Relaxed surfaces of AlVBeO4 (Pnma)

Miller indices refer to the conventional cell with roughly a = 9.7 Å, b = 5.6 Å, c = 4.5 Å. A slab's termination, or an adsorbate's site, needn't be the most stable one. Unless it was free, the lattice is the bulk crystal's, which may come from another functional.

A (100) slab (4 Al, 4 Be, 16 O and 4 V atoms), relaxed in r2SCAN:
28
Lattice="4.4839 0 0 0 5.5781 0 0 0 24.0341" pbc="T T F"
V 4.298 1.395 7.653
O 3.44 2.876 8.013
O 3.44 5.492 8.013
Be 4.188 4.184 8.66
O 1.223 4.184 8.845
O 1.165 1.395 8.952
Al 2.234 2.839 9.545
Al 2.234 5.528 9.545
O 3.356 4.184 10.148
O 3.239 1.395 10.339
Be 0.313 1.395 10.478
O 1.1 0.132 11.143
O 1.1 2.657 11.143
V 0.053 4.184 11.814
V 2.295 1.395 12.22
O 3.342 2.921 12.891
O 3.342 5.446 12.891
Be 2.555 4.184 13.556
O 0.997 4.184 13.695
O 1.114 1.395 13.886
Al 4.476 0.05 14.489
Al 4.476 2.739 14.489
O 3.407 4.184 15.082
O 3.465 1.395 15.189
Be 1.946 1.395 15.374
O 1.198 0.087 16.021
O 1.198 2.703 16.021
V 2.056 4.184 16.381

A (100) slab with N added as an adsorbate (8 Al, 8 Be, 1 N, 32 O and 8 V atoms, net moment 3 μB), relaxed in r2SCAN with the first 34 atoms held:
57
Lattice="4.4839 5.5781 0 -4.4839 5.5781 0 0 0 24.0341" pbc="T T F"
V -0.186 1.395 6.403
V -0.186 6.973 6.403
O -1.044 2.876 6.763
O -1.044 5.492 6.763
O 3.44 5.492 6.763
O -1.044 8.454 6.763
Be -0.296 4.184 7.41
Be -0.296 9.762 7.41
O -3.261 4.184 7.595
O 1.223 4.184 7.595
O -3.319 6.973 7.702
O 1.165 6.973 7.702
Al -2.25 2.839 8.295
Al 2.234 2.839 8.295
Al -2.25 5.528 8.295
Al 2.234 5.528 8.295
O -1.128 4.184 8.898
O 3.356 4.184 8.898
O -1.244 6.973 9.089
O 3.239 6.973 9.089
Be 0.313 1.395 9.228
Be 0.313 6.973 9.228
O 1.1 2.657 9.893
O -3.384 5.71 9.893
O 1.1 5.71 9.893
O 1.1 8.235 9.893
V 0.053 4.184 10.564
V 0.053 9.762 10.564
V -2.189 6.973 10.97
V 2.295 6.973 10.97
O -1.142 2.921 11.641
O -1.142 5.446 11.641
O 3.342 5.446 11.641
O -1.142 8.499 11.641
Be -1.948 4.184 12.254
O 1.017 9.762 12.426
O 0.986 4.184 12.452
Be 2.58 4.184 12.452
O -3.341 6.94 12.704
O 1.143 7.006 12.704
Al 0.002 2.704 13.183
Al 0.002 5.663 13.183
Al 4.446 5.571 13.284
Al -0.039 8.374 13.284
O -1.113 4.184 13.743
O -1.047 9.762 13.828
O -0.994 1.387 13.961
O -0.994 6.98 13.961
Be 1.977 6.926 14.177
Be -2.507 7.02 14.176
O 1.115 2.759 14.835
O 1.115 5.608 14.835
O -3.128 5.598 14.871
O 1.356 8.347 14.872
V -2.187 4.184 15.175
V 0.741 4.184 15.757
N -0.92 4.184 16.389

A (100) slab with N added as an adsorbate (8 Al, 8 Be, 1 N, 32 O and 8 V atoms, net moment 2.9 μB), relaxed in r2SCAN with the first 34 atoms held:
57
Lattice="4.4839 5.5781 0 -4.4839 5.5781 0 0 0 24.0341" pbc="T T F"
V -0.186 1.395 6.403
V -0.186 6.973 6.403
O -1.044 2.876 6.763
O -1.044 5.492 6.763
O 3.44 5.492 6.763
O -1.044 8.454 6.763
Be -0.296 4.184 7.41
Be -0.296 9.762 7.41
O -3.261 4.184 7.595
O 1.223 4.184 7.595
O -3.319 6.973 7.702
O 1.165 6.973 7.702
Al -2.25 2.839 8.295
Al 2.234 2.839 8.295
Al -2.25 5.528 8.295
Al 2.234 5.528 8.295
O -1.128 4.184 8.898
O 3.356 4.184 8.898
O -1.244 6.973 9.089
O 3.239 6.973 9.089
Be 0.313 1.395 9.228
Be 0.313 6.973 9.228
O 1.1 2.657 9.893
O -3.384 5.71 9.893
O 1.1 5.71 9.893
O 1.1 8.235 9.893
V 0.053 4.184 10.564
V 0.053 9.762 10.564
V -2.189 6.973 10.97
V 2.295 6.973 10.97
O -1.142 2.921 11.641
O -1.142 5.446 11.641
O 3.342 5.446 11.641
O -1.142 8.499 11.641
Be -1.933 4.184 12.254
Be 2.551 4.183 12.335
O 0.987 4.183 12.441
O 1.009 9.762 12.432
O -3.359 6.94 12.64
O 1.125 7.005 12.641
Al -0.03 0.044 13.208
Al -0.03 8.323 13.208
Al 0.043 2.73 13.281
Al 0.043 5.638 13.281
O -1.061 9.762 13.794
O -1.009 1.393 13.932
O -1.076 4.184 13.888
O -1.008 6.974 13.931
Be 1.961 6.919 14.138
Be -2.523 7.027 14.138
O 1.19 2.681 14.758
O -3.253 5.583 14.793
O 1.19 5.687 14.758
O 1.232 8.363 14.793
V -2.379 4.184 15.131
V 2.15 4.184 15.221
N 2.857 4.185 16.602

A (100) slab (8 Al, 8 Be, 32 O and 8 V atoms, net moment 1.9 μB), relaxed in r2SCAN with the first 34 atoms held:
56
Lattice="4.4839 5.5781 0 -4.4839 5.5781 0 0 0 24.0341" pbc="T T F"
V -0.186 1.395 6.403
V -0.186 6.973 6.403
O -1.044 2.876 6.763
O -1.044 5.492 6.763
O 3.44 5.492 6.763
O -1.044 8.454 6.763
Be -0.296 4.184 7.41
Be -0.296 9.762 7.41
O -3.261 4.184 7.595
O 1.223 4.184 7.595
O -3.319 6.973 7.702
O 1.165 6.973 7.702
Al -2.25 2.839 8.295
Al 2.234 2.839 8.295
Al -2.25 5.528 8.295
Al 2.234 5.528 8.295
O -1.128 4.184 8.898
O 3.356 4.184 8.898
O -1.244 6.973 9.089
O 3.239 6.973 9.089
Be 0.313 1.395 9.228
Be 0.313 6.973 9.228
O 1.1 2.657 9.893
O -3.384 5.71 9.893
O 1.1 5.71 9.893
O 1.1 8.235 9.893
V 0.053 4.184 10.564
V 0.053 9.762 10.564
V -2.189 6.973 10.97
V 2.295 6.973 10.97
O -1.142 2.921 11.641
O -1.142 5.446 11.641
O 3.342 5.446 11.641
O -1.142 8.499 11.641
Be -1.935 4.184 12.282
Be 2.579 4.184 12.442
O 1.022 9.762 12.437
O 0.991 4.184 12.451
O -3.352 6.943 12.688
O 1.132 7.003 12.688
Al -0.005 2.714 13.179
Al -0.005 5.653 13.179
Al 4.435 5.577 13.276
Al -0.049 8.369 13.276
O -1.07 4.184 13.795
O -1.056 9.762 13.825
O -1 1.397 13.954
O -1 6.97 13.954
Be 1.971 6.95 14.144
Be -2.513 6.996 14.144
O 1.139 2.717 14.834
O 1.139 5.651 14.834
O -3.173 5.63 14.871
O 1.311 8.315 14.871
V -2.298 4.184 15.156
V 0.897 4.184 15.69

A (100) slab with NH3 added as an adsorbate (8 Al, 8 Be, 3 H, 1 N, 32 O and 8 V atoms), relaxed in r2SCAN with the first 34 atoms held:
60
Lattice="4.4839 5.5781 0 -4.4839 5.5781 0 0 0 24.0341" pbc="T T F"
V -0.186 1.395 6.403
V -0.186 6.973 6.403
O -1.044 2.876 6.763
O -1.044 5.492 6.763
O 3.44 5.492 6.763
O -1.044 8.454 6.763
Be -0.296 4.184 7.41
Be -0.296 9.762 7.41
O -3.261 4.184 7.595
O 1.223 4.184 7.595
O -3.319 6.973 7.702
O 1.165 6.973 7.702
Al -2.25 2.839 8.295
Al 2.234 2.839 8.295
Al -2.25 5.528 8.295
Al 2.234 5.528 8.295
O -1.128 4.184 8.898
O 3.356 4.184 8.898
O -1.244 6.973 9.089
O 3.239 6.973 9.089
Be 0.313 1.395 9.228
Be 0.313 6.973 9.228
O 1.1 2.657 9.893
O -3.384 5.71 9.893
O 1.1 5.71 9.893
O 1.1 8.235 9.893
V 0.053 4.184 10.564
V 0.053 9.762 10.564
V -2.189 6.973 10.97
V 2.295 6.973 10.97
O -1.142 2.921 11.641
O -1.142 5.446 11.641
O 3.342 5.446 11.641
O -1.142 8.499 11.641
Be -1.926 4.184 12.291
Be 2.556 4.184 12.323
O 0.998 4.184 12.444
O 1.005 9.762 12.45
O 1.107 1.384 12.649
O 1.108 6.984 12.649
Al -0.023 0.048 13.226
Al -0.024 8.319 13.227
Al 0.001 2.738 13.259
Al 0.001 5.63 13.258
O -1.079 4.184 13.817
O -1.063 9.762 13.81
O -1.035 1.385 13.955
O -1.035 6.982 13.954
Be 1.923 6.934 14.139
Be -2.561 7.013 14.139
O 1.151 2.716 14.787
O -3.295 5.662 14.817
O 1.151 5.652 14.787
O 1.189 8.285 14.818
V -2.404 4.184 15.099
V 2.114 4.184 15.199
H -0.254 10.587 16.43
H -0.269 8.953 16.458
N -0.835 9.779 16.671
H -1.022 9.797 17.666

A (100) slab (8 Al, 8 Be, 32 O and 8 V atoms), relaxed in HSE06+D4 with the first 34 atoms held:
56
Lattice="4.4839 5.5781 0 -4.4839 5.5781 0 0 0 24.0341" pbc="T T F"
V -0.186 1.395 6.403
V -0.186 6.973 6.403
O -1.044 2.876 6.763
O -1.044 5.492 6.763
O 3.44 5.492 6.763
O -1.044 8.454 6.763
Be -0.296 4.184 7.41
Be -0.296 9.762 7.41
O -3.261 4.184 7.595
O 1.223 4.184 7.595
O -3.319 6.973 7.702
O 1.165 6.973 7.702
Al -2.25 2.839 8.295
Al 2.234 2.839 8.295
Al -2.25 5.528 8.295
Al 2.234 5.528 8.295
O -1.128 4.184 8.898
O 3.356 4.184 8.898
O -1.244 6.973 9.089
O 3.239 6.973 9.089
Be 0.313 1.395 9.228
Be 0.313 6.973 9.228
O 1.1 2.657 9.893
O -3.384 5.71 9.893
O 1.1 5.71 9.893
O 1.1 8.235 9.893
V 0.053 4.184 10.564
V 0.053 9.762 10.564
V -2.189 6.973 10.97
V 2.295 6.973 10.97
O -1.142 2.921 11.641
O -1.142 5.446 11.641
O 3.342 5.446 11.641
O -1.142 8.499 11.641
Be -1.923 4.184 12.29
Be 2.561 4.184 12.29
O 1.001 4.184 12.42
O 1.001 9.762 12.42
O 1.11 1.395 12.607
O 1.11 6.973 12.607
Al -0.011 0.053 13.211
Al -0.011 2.736 13.211
Al -0.011 5.632 13.211
Al -0.011 8.314 13.211
O -1.069 4.184 13.81
O -1.069 9.762 13.81
O -1.028 1.395 13.908
O -1.028 6.973 13.908
Be -2.546 6.973 14.087
Be 1.938 6.973 14.087
O 1.194 2.696 14.737
O -3.29 5.671 14.737
O 1.194 5.671 14.737
O 1.194 8.275 14.737
V -2.442 4.184 15.066
V 2.042 4.184 15.066

A (100) slab with NH3 added as an adsorbate (8 Al, 8 Be, 3 H, 1 N, 32 O and 8 V atoms), relaxed in HSE06+D4 with the first 34 atoms held:
60
Lattice="4.4839 5.5781 0 -4.4839 5.5781 0 0 0 24.0341" pbc="T T F"
V -0.186 1.395 6.403
V -0.186 6.973 6.403
O -1.044 2.876 6.763
O -1.044 5.492 6.763
O 3.44 5.492 6.763
O -1.044 8.454 6.763
Be -0.296 4.184 7.41
Be -0.296 9.762 7.41
O -3.261 4.184 7.595
O 1.223 4.184 7.595
O -3.319 6.973 7.702
O 1.165 6.973 7.702
Al -2.25 2.839 8.295
Al 2.234 2.839 8.295
Al -2.25 5.528 8.295
Al 2.234 5.528 8.295
O -1.128 4.184 8.898
O 3.356 4.184 8.898
O -1.244 6.973 9.089
O 3.239 6.973 9.089
Be 0.313 1.395 9.228
Be 0.313 6.973 9.228
O 1.1 2.657 9.893
O -3.384 5.71 9.893
O 1.1 5.71 9.893
O 1.1 8.235 9.893
V 0.053 4.184 10.564
V 0.053 9.762 10.564
V -2.189 6.973 10.97
V 2.295 6.973 10.97
O -1.142 2.921 11.641
O -1.142 5.446 11.641
O 3.342 5.446 11.641
O -1.142 8.499 11.641
Be -1.919 4.183 12.277
Be 2.561 4.184 12.303
O 1.003 4.184 12.42
O 1.009 9.762 12.427
O 1.104 1.383 12.62
O 1.104 6.985 12.619
Al -0.027 0.052 13.2
Al -0.002 2.735 13.232
Al -0.003 5.633 13.231
Al -0.027 8.315 13.2
O -1.072 4.183 13.793
O -1.058 9.762 13.782
O -1.043 1.385 13.924
O -1.044 6.981 13.924
Be 1.914 6.937 14.104
Be -2.57 7.008 14.105
O 1.149 2.709 14.751
O -3.303 5.668 14.787
O 1.148 5.659 14.751
O 1.181 8.276 14.786
V -2.422 4.183 15.031
V 2.102 4.185 15.13
H -0.277 8.962 16.372
H -0.297 10.598 16.362
N -0.856 9.774 16.602
H -1.038 9.778 17.596
